Relaxed surfaces of Ti2Zn (I4/mmm)

Miller indices refer to the conventional cell with roughly a = 3.0 Å, c = 10.7 Å. A slab's termination, or an adsorbate's site, needn't be the most stable one. Unless it was free, the lattice is the bulk crystal's, which may come from another functional.

A (001) slab (6 Ti and 3 Zn atoms), relaxed in r2SCAN with the first 3 atoms held:
9
Lattice="3.0232 0 0 0 3.0232 0 0 0 28.8043" pbc="T T F"
Zn 1.512 1.512 12.627
Ti 0 0 14.354
Ti 1.512 1.512 16.177
Zn 0 0 7.336
Ti 1.512 1.512 9.035
Ti 0 0 10.913
Zn 0 0 17.886
Ti 1.512 1.512 19.588
Ti 0 0 21.327

A (103) slab (14 Ti and 7 Zn atoms), relaxed in r2SCAN:
21
Lattice="3.0232 0 0 -1.5116 6.9579 0 0 0 28.4993" pbc="T T F"
Ti 0 0.648 7.375
Zn 1.512 2.927 7.355
Ti 0 5.297 7.479
Zn 1.512 1.134 9.583
Ti 0 3.429 9.634
Ti 1.512 5.8 9.759
Ti 0 1.335 11.88
Ti 1.512 3.712 11.966
Zn 0 6 12.048
Ti 1.512 1.76 14.214
Zn 0 4.064 14.25
Ti 1.512 6.368 14.286
Zn 0 2.127 16.451
Ti 1.512 4.416 16.534
Ti 0 6.793 16.619
Ti 1.512 2.328 18.741
Zn 0 0.035 18.916
Ti 0 4.698 18.865
Ti 0 2.83 21.02
Ti 1.512 0.521 21.124
Zn 1.512 5.201 21.144

A (110) slab (16 Ti and 8 Zn atoms), relaxed in r2SCAN:
24
Lattice="4.2755 0 0 -2.1377 5.2771 0 0 0 29.6642" pbc="T T F"
Zn 0 0 7.3
Ti 2.138 1.667 7.495
Ti 0 3.61 7.495
Ti 0 1.714 9.46
Ti 2.138 3.563 9.46
Zn 2.138 0 9.577
Zn 0 0 11.612
Ti 2.138 1.739 11.625
Ti 0 3.538 11.625
Zn 2.138 0 13.764
Ti 0 1.724 13.769
Ti 2.138 3.553 13.769
Zn 0 0 15.901
Ti 2.138 1.724 15.895
Ti 0 3.553 15.895
Ti 0 1.739 18.039
Ti 2.138 3.538 18.039
Zn 2.138 0 18.052
Zn 0 0 20.087
Ti 2.138 1.714 20.204
Ti 0 3.563 20.204
Ti 0 1.667 22.169
Ti 2.138 3.61 22.169
Zn 2.138 0 22.365

A (213) slab (20 Ti and 10 Zn atoms), relaxed in r2SCAN:
30
Lattice="5.6936 0 0 0.8026 6.7123 0 0 0 26.0814" pbc="T T F"
Zn 4.909 1.46 7.597
Ti 1.605 5.948 7.606
Ti 3.264 3.685 7.662
Zn 4.66 5.828 8.265
Ti 0.657 3.57 8.571
Ti 2.353 1.29 8.656
Ti 5.739 0.573 9.94
Ti 2.577 5.122 9.994
Zn 4.162 2.821 10.06
Ti 5.625 4.889 11.04
Zn 3.206 0.467 11.1
Ti 1.598 2.639 11.06
Ti 4.94 2.076 12.499
Zn 3.355 4.257 12.52
Ti 1.731 6.557 12.5
Zn 2.414 1.861 13.561
Ti 0.829 4.043 13.582
Ti 4.84 6.274 13.581
Ti 5.837 1.229 15.041
Ti 4.171 3.48 15.022
Zn 2.562 5.652 14.982
Zn 1.607 3.298 16.022
Ti 3.192 0.996 16.088
Ti 5.724 5.545 16.141
Ti 3.416 4.828 17.425
Ti 5.111 2.548 17.51
Zn 1.108 0.29 17.816
Ti 2.505 2.434 18.419
Ti 4.163 0.171 18.475
Zn 0.859 4.659 18.484

A (101) slab (12 Ti and 6 Zn atoms), relaxed in r2SCAN:
18
Lattice="3.0232 0 0 -1.5116 5.4893 0 0 0 31.187" pbc="T T F"
Ti 1.512 1.381 7.559
Zn 1.512 4.455 7.985
Ti 0 2.658 9.388
Ti 1.512 0.36 10.108
Zn 1.512 3.886 11.366
Ti 0 1.681 12.117
Ti 0 5.105 13.232
Zn 1.512 2.939 14.023
Ti 0 0.955 15.179
Ti 0 4.196 16.008
Zn 1.512 2.212 17.164
Ti 0 0.046 17.955
Ti 0 3.47 19.07
Zn 1.512 1.265 19.821
Ti 1.512 4.791 21.079
Ti 0 2.493 21.799
Zn 1.512 0.696 23.202
Ti 1.512 3.77 23.628

A (105) slab (36 Ti and 18 Zn atoms), relaxed in r2SCAN:
54
Lattice="3.0232 0 0 0 18.4361 0 0 0 30.2765" pbc="T T F"
Zn 0 18.352 7.407
Ti 1.512 2.208 8.132
Ti 0 11.529 8.134
Ti 0 4.487 8.469
Ti 1.512 13.736 8.577
Zn 0 16.038 8.928
Zn 1.512 6.729 9.017
Ti 1.512 18.271 9.646
Ti 0 9.038 9.655
Ti 0 2.09 10.434
Ti 1.512 11.279 10.404
Zn 1.512 4.353 10.696
Zn 0 13.493 10.788
Ti 0 6.551 11.308
Ti 1.512 15.726 11.284
Ti 1.512 8.816 12.005
Ti 0 18.007 12.015
Zn 1.512 1.762 12.712
Zn 0 11.021 12.68
Ti 0 4.027 12.991
Ti 1.512 13.253 13.032
Ti 1.512 6.301 13.663
Ti 0 15.53 13.657
Zn 0 8.513 14.312
Zn 1.512 17.741 14.312
Ti 0 1.517 14.933
Ti 1.512 10.74 14.904
Ti 1.512 3.828 15.343
Ti 0 13.041 15.372
Zn 0 6.04 15.964
Zn 1.512 15.268 15.964
Ti 1.512 8.251 16.62
Ti 0 17.48 16.613
Ti 0 10.527 17.245
Ti 1.512 1.318 17.285
Zn 0 3.583 17.564
Zn 1.512 12.759 17.596
Ti 1.512 5.774 18.262
Ti 0 14.965 18.271
Ti 0 8.055 18.992
Ti 1.512 17.23 18.968
Zn 1.512 10.288 19.488
Zn 0 0.992 19.581
Ti 1.512 3.254 19.843
Ti 0 12.502 19.873
Ti 0 5.51 20.63
Ti 1.512 14.742 20.621
Zn 1.512 7.743 21.349
Zn 0 17.052 21.259
Ti 0 10.045 21.699
Ti 1.512 0.858 21.807
Ti 0 3.137 22.144
Ti 1.512 12.251 22.143
Zn 1.512 5.429 22.869

A (316) slab (26 Ti and 13 Zn atoms), relaxed in r2SCAN:
39
Lattice="7.1202 0 0 -1.9856 8.0644 0 0 0 24.8105" pbc="T T F"
Zn 2.564 7.264 7.495
Ti 3.903 1.864 7.608
Ti 3.399 4.608 7.565
Zn 0.572 5.313 8.116
Ti 1.371 2.649 8.251
Ti -0.014 8.006 8.315
Zn 5.847 3.425 8.532
Ti 6.39 0.676 8.973
Ti 5.169 5.961 9.131
Ti 2.533 6.118 9.82
Ti 3.445 3.459 9.95
Zn 3.93 0.72 10.032
Ti 1.37 1.353 10.742
Ti 0.67 4.017 10.65
Zn 0.059 6.734 10.859
Ti 5.836 2.046 11.486
Ti 4.502 7.401 11.453
Zn 5.237 4.762 11.58
Ti 2.613 5.109 12.33
Zn 3.269 2.452 12.405
Ti 1.939 7.859 12.48
Zn 1.301 0.142 13.23
Ti 0.702 2.858 13.324
Ti 0.051 5.567 13.358
Zn 4.494 6.234 13.952
Ti 5.168 3.551 14.069
Ti 5.868 0.887 14.16
Zn 2.609 4.184 14.779
Ti 3.093 1.445 14.861
Ti 2.02 6.85 14.99
Ti -0.616 7.007 15.679
Ti 0.149 4.228 15.837
Zn 0.691 1.479 16.279
Ti 4.567 4.962 16.496
Ti 5.167 2.254 16.559
Zn 3.98 7.655 16.695
Ti 3.14 0.295 17.245
Ti 2.635 3.039 17.203
Zn 1.989 5.705 17.316

A (321) slab (26 Ti and 13 Zn atoms), relaxed in r2SCAN:
39
Lattice="5.6936 0 0 1.6804 10.1348 0 0 0 25.2926" pbc="T T F"
Ti 0.936 2.729 7.581
Zn 3.96 3.644 7.597
Ti 1.786 5.181 8.159
Ti 4.781 6.198 8.358
Zn 2.566 7.839 8.455
Ti 5.776 8.928 8.804
Zn 4.709 1.393 8.935
Ti 1.563 0.353 9.087
Ti 2.574 2.87 9.686
Ti 5.67 3.963 9.859
Zn 3.3 5.371 10.358
Ti 6.559 6.63 10.391
Ti 4.072 7.935 10.644
Zn 1.682 9.21 10.941
Ti 3.325 0.424 11.152
Ti 0.785 1.664 11.479
Zn 4.117 2.988 11.923
Ti 1.646 4.246 12.151
Ti 4.897 5.553 12.427
Zn 2.483 6.845 12.646
Ti 5.763 8.138 12.865
Ti 3.32 9.444 13.142
Zn 4.862 0.568 13.37
Ti 2.5 1.892 13.813
Ti 5.654 3.131 14.14
Zn 3.285 4.48 14.352
Ti 6.587 5.756 14.649
Ti 4.1 7.06 14.901
Zn 1.666 8.319 14.934
Ti 4.99 9.727 15.433
Ti 0.712 0.685 15.606
Ti 1.723 3.202 16.206
Zn 4.271 2.162 16.358
Ti 4.883 4.762 16.489
Zn 2.401 5.852 16.838
Ti 5.878 7.492 16.934
Ti 3.18 8.509 17.133
Ti 2.349 0.827 17.712
Zn 6.699 10.047 17.695

A (105) slab (18 Ti and 9 Zn atoms), relaxed in r2SCAN with the first 11 atoms held:
27
Lattice="3.0232 0 0 -1.5116 9.218 0 0 0 29.7259" pbc="T T F"
Ti 1.512 8.772 11.992
Zn 1.512 1.782 12.542
Ti 0 4.01 13.093
Ti 1.512 6.293 13.722
Zn 0 8.521 14.273
Ti 0 1.531 14.823
Ti 1.512 3.814 15.453
Zn 0 6.042 16.004
Ti 1.512 8.27 16.554
Ti 1.512 1.335 17.184
Zn 0 3.563 17.734
Zn 1.512 9.014 7.388
Ti 1.512 2.121 8.021
Ti 0 4.419 8.545
Zn 1.512 6.72 9.001
Ti 0 8.983 9.618
Ti 0 2.053 10.313
Zn 1.512 4.27 10.812
Ti 0 6.488 11.354
Ti 1.512 5.773 18.288
Ti 0 8.037 18.941
Zn 0 1.038 19.44
Ti 1.512 3.254 19.953
Ti 0 5.52 20.62
Zn 1.512 7.815 21.229
Ti 1.512 0.871 21.684
Ti 0 3.076 22.214

A (109) slab (40 Ti and 20 Zn atoms), relaxed in r2SCAN:
60
Lattice="3.0232 0 0 0 29.1843 0 0 0 25.693" pbc="T T F"
Ti 0 2.627 7.434
Zn 0 12.216 7.552
Ti 1.512 17.072 7.897
Zn 1.512 24.057 8.085
Ti 0 29.157 8.347
Ti 1.512 4.664 8.407
Zn 0 9.476 8.661
Ti 1.512 14.303 8.743
Ti 0 19.042 9.013
Ti 0 26.218 9.17
Zn 0 6.75 9.411
Zn 1.512 21.383 9.543
Ti 1.512 1.923 9.618
Ti 1.512 11.518 9.641
Ti 0 16.281 10.043
Ti 0 23.511 10.212
Ti 1.512 28.24 10.436
Zn 0 3.996 10.547
Ti 1.512 8.636 10.784
Ti 0 13.506 10.953
Zn 1.512 18.234 11.189
Ti 1.512 25.507 11.415
Zn 0 0.962 11.665
Ti 0 20.416 11.682
Ti 1.512 5.944 11.751
Ti 0 10.711 11.915
Zn 1.512 15.473 12.172
Ti 1.512 22.679 12.427
Ti 1.512 3.028 12.622
Zn 0 27.475 12.611
Ti 0 7.923 13.071
Zn 1.512 12.66 13.082
Ti 0 17.456 13.266
Zn 0 24.662 13.521
Ti 1.512 0.24 13.778
Ti 0 5.007 13.942
Zn 1.512 9.989 14.028
Ti 1.512 19.72 14.011
Ti 0 14.629 14.278
Zn 0 21.902 14.504
Ti 1.512 26.63 14.74
Ti 0 2.316 14.909
Zn 1.512 6.955 15.146
Ti 0 11.895 15.257
Ti 1.512 16.625 15.481
Ti 1.512 23.854 15.65
Ti 0 9.028 16.075
Ti 0 28.617 16.052
Zn 0 18.753 16.15
Zn 1.512 4.201 16.282
Ti 1.512 13.917 16.523
Ti 1.512 21.094 16.68
Ti 0 25.833 16.95
Zn 1.512 1.475 17.032
Ti 0 6.288 17.286
Ti 1.512 10.978 17.346
Zn 0 16.079 17.608
Ti 0 23.064 17.796
Zn 1.512 27.92 18.141
Ti 1.512 8.324 18.259

A (109) slab (60 Ti and 30 Zn atoms), relaxed in r2SCAN:
90
Lattice="3.0232 0 0 0 29.1843 0 0 0 31.1595" pbc="T T F"
Zn 0 12.197 7.384
Ti 0 2.553 7.627
Ti 1.512 17.114 7.576
Ti 1.512 14.349 8.502
Zn 1.512 24.014 8.459
Ti 1.512 4.58 8.644
Zn 0 9.546 8.558
Ti 0 19.129 8.629
Ti 0 29.005 8.579
Zn 0 6.845 9.251
Zn 1.512 21.35 9.359
Ti 1.512 11.602 9.491
Ti 0 26.109 9.544
Ti 0 16.375 9.727
Ti 1.512 1.796 9.771
Ti 0 23.311 10.589
Ti 1.512 8.666 10.658
Ti 0 13.605 10.736
Ti 1.512 28.167 10.711
Zn 0 3.806 10.777
Zn 1.512 18.363 10.766
Ti 1.512 5.933 11.564
Ti 0 20.479 11.597
Zn 0 0.97 11.849
Ti 0 10.775 11.763
Ti 1.512 25.358 11.784
Zn 1.512 15.617 11.862
Ti 1.512 3.006 12.86
Ti 0 7.914 12.921
Zn 1.512 12.78 12.856
Ti 0 17.637 12.879
Ti 1.512 22.518 12.87
Zn 0 27.378 12.864
Ti 1.512 0.212 13.949
Ti 0 5.138 13.852
Zn 1.512 9.988 13.893
Ti 1.512 19.759 13.875
Zn 0 24.563 13.918
Ti 0 14.803 13.963
Ti 0 11.994 14.98
Ti 1.512 26.58 14.995
Ti 0 2.273 15.097
Zn 1.512 7.072 15.128
Ti 1.512 16.87 15.113
Zn 0 21.694 15.114
Zn 1.512 4.348 16.045
Ti 0 9.172 16.047
Zn 0 18.971 16.032
Ti 1.512 23.77 16.062
Ti 1.512 14.049 16.18
Ti 0 28.647 16.165
Zn 1.512 1.479 17.241
Ti 1.512 11.239 17.196
Ti 0 25.831 17.21
Ti 0 6.283 17.285
Zn 0 16.054 17.267
Ti 1.512 20.905 17.307
Ti 1.512 18.128 18.238
Ti 0 3.524 18.289
Ti 1.512 8.405 18.281
Zn 0 13.262 18.304
Ti 0 23.037 18.299
Zn 1.512 27.849 18.295
Zn 0 10.425 19.297
Zn 1.512 25.073 19.31
Ti 0 0.685 19.376
Ti 1.512 15.267 19.396
Ti 1.512 5.564 19.563
Ti 0 20.11 19.595
Zn 0 7.68 20.393
Ti 1.512 12.438 20.423
Zn 1.512 22.237 20.383
Ti 0 27.06 20.448
Ti 0 17.376 20.502
Ti 1.512 2.731 20.57
Ti 1.512 9.668 21.432
Ti 0 24.247 21.388
Ti 1.512 29.117 21.616
Ti 0 14.441 21.668
Zn 0 4.693 21.801
Zn 1.512 19.198 21.908
Ti 1.512 6.914 22.53
Ti 0 21.462 22.516
Zn 1.512 16.496 22.601
Ti 1.512 26.222 22.58
Zn 0 2.029 22.701
Ti 0 11.693 22.657
Ti 1.512 23.49 23.533
Ti 0 8.928 23.584
Zn 1.512 13.845 23.775

A (104) slab (44 Ti and 22 Zn atoms), relaxed in r2SCAN:
66
Lattice="3.0232 0 0 0 32.1016 0 0 0 25.6335" pbc="T T F"
Zn 0 31.917 7.496
Ti 1.512 2.184 7.906
Ti 1.512 18.352 7.874
Ti 0 20.593 8.049
Ti 0 4.511 8.133
Zn 1.512 22.865 8.257
Zn 1.512 6.782 8.401
Ti 0 25.206 8.61
Ti 0 9.118 8.659
Ti 1.512 11.453 9.041
Ti 1.512 27.53 8.962
Zn 0 13.759 9.328
Zn 0 29.832 9.264
Ti 1.512 0.055 9.736
Ti 1.512 16.12 9.698
Ti 0 2.398 10.2
Ti 0 18.443 10.152
Zn 1.512 20.729 10.29
Zn 1.512 4.692 10.397
Ti 0 23.006 10.567
Ti 0 6.963 10.701
Ti 1.512 25.346 10.921
Ti 1.512 9.308 10.964
Zn 0 27.609 11.224
Zn 0 11.575 11.308
Ti 1.512 13.828 11.635
Ti 1.512 29.856 11.643
Ti 0 16.147 12.042
Ti 0 0.082 12.122
Zn 1.512 18.407 12.435
Zn 1.512 2.339 12.468
Ti 0 20.664 12.579
Ti 0 4.608 12.705
Ti 1.512 22.991 12.929
Ti 1.512 6.935 13.055
Zn 0 9.193 13.199
Zn 0 25.261 13.166
Ti 1.512 27.517 13.511
Ti 1.512 11.453 13.591
Ti 0 13.772 13.999
Ti 0 29.845 13.99
Zn 1.512 16.025 14.326
Zn 1.512 32.092 14.409
Ti 0 2.253 14.713
Ti 0 18.292 14.669
Ti 1.512 20.636 14.933
Ti 1.512 4.594 15.067
Zn 0 22.907 15.237
Zn 0 6.87 15.343
Ti 1.512 25.201 15.434
Ti 1.512 9.156 15.481
Ti 0 11.479 15.936
Ti 0 27.545 15.898
Zn 1.512 13.841 16.305
Zn 1.512 29.87 16.369
Ti 0 16.146 16.592
Ti 0 0.069 16.671
Ti 1.512 2.393 17.024
Ti 1.512 18.482 16.974
Zn 0 20.817 17.233
Zn 0 4.734 17.376
Ti 1.512 23.088 17.5
Ti 1.512 7.006 17.585
Ti 0 25.416 17.727
Ti 0 9.247 17.76
Zn 1.512 27.784 18.137

A (100) slab (20 Ti and 10 Zn atoms), relaxed in r2SCAN:
30
Lattice="3.0232 0 0 0 10.5541 0 0 0 28.3045" pbc="T T F"
Zn 0 0 7.364
Ti 0 3.355 7.431
Ti 0 7.199 7.431
Zn 1.512 5.277 8.62
Ti 1.512 1.694 8.903
Ti 1.512 8.861 8.903
Ti 0 3.61 10.315
Ti 0 6.944 10.315
Zn 0 0 10.507
Ti 1.512 1.808 11.891
Zn 1.512 5.277 11.885
Ti 1.512 8.746 11.891
Zn 0 0 13.312
Ti 0 3.582 13.427
Ti 0 6.972 13.427
Ti 1.512 1.695 14.877
Ti 1.512 8.859 14.877
Zn 1.512 5.277 14.993
Zn 0 0 16.42
Ti 0 3.469 16.414
Ti 0 7.085 16.414
Zn 1.512 5.277 17.797
Ti 1.512 1.667 17.989
Ti 1.512 8.887 17.989
Ti 0 3.584 19.402
Ti 0 6.971 19.402
Zn 0 0 19.685
Ti 1.512 1.922 20.874
Zn 1.512 5.277 20.94
Ti 1.512 8.632 20.874
